Relaxed point defects in Cu2HgSnTe2Se2 (C2)

Each is one defect in a periodic cell, named by the atoms that it adds and removes. Nearby atoms may have rearranged, and its site needn't be the most stable one. Unless it was free, the lattice is the bulk crystal's, which may come from another functional.

One Cu vacancy (Cu11Hg6Se12Sn6Te12), relaxed in r2SCAN+rVV10:
47
Lattice="-3.9353 9.0456 -5.3978 3.9353 9.0456 5.3978 13.2559 0 0.0351" pbc="T T T"
Hg 2.607 9.087 -5.352
Se 3.466 7.51 -3.278
Se 10.155 10.473 -3.246
Sn 1.332 6.14 -2.659
Sn 7.993 9.223 -2.675
Sn 1.333 12.187 -2.738
Se -0.782 7.51 -2.22
Se 5.826 4.476 -2.095
Se 5.814 10.526 -2.092
Se -0.79 13.558 -2.089
Cu 10.753 6.021 -1.464
Cu 4.023 9.021 -1.491
Cu 10.658 12.026 -1.504
Cu 3.993 15.092 -1.485
Cu 4.103 2.927 -1.41
Te 8.843 1.526 -0.582
Te 2.237 4.521 -0.589
Te 8.861 7.568 -0.595
Te 2.198 10.603 -0.6
Te 8.857 13.612 -0.578
Te 2.286 16.734 -0.527
Hg -0.012 8.92 -0.113
Hg 6.632 5.988 0.006
Hg 6.631 12.01 0.024
Hg 0.091 15.101 -0.04
Hg 13.262 2.925 0.127
Te 11.035 4.559 0.632
Te 4.395 7.568 0.604
Te 11.053 10.58 0.612
Te 4.41 13.606 0.602
Te 11.05 16.615 0.648
Te 4.261 1.474 0.694
Cu 9.194 2.988 1.513
Cu 2.56 5.996 1.503
Cu 9.21 9.019 1.509
Cu 2.573 12.043 1.504
Cu 9.195 15.056 1.53
Se 7.423 4.507 2.132
Se 14.052 7.533 2.133
Se 7.434 10.53 2.133
Se 14.059 13.562 2.149
Sn 11.908 6.183 2.727
Sn 5.301 9.147 2.717
Sn 11.923 12.192 2.71
Se 9.76 7.522 3.312
Se 3.164 10.536 3.288
Cu 14.644 9.02 3.938
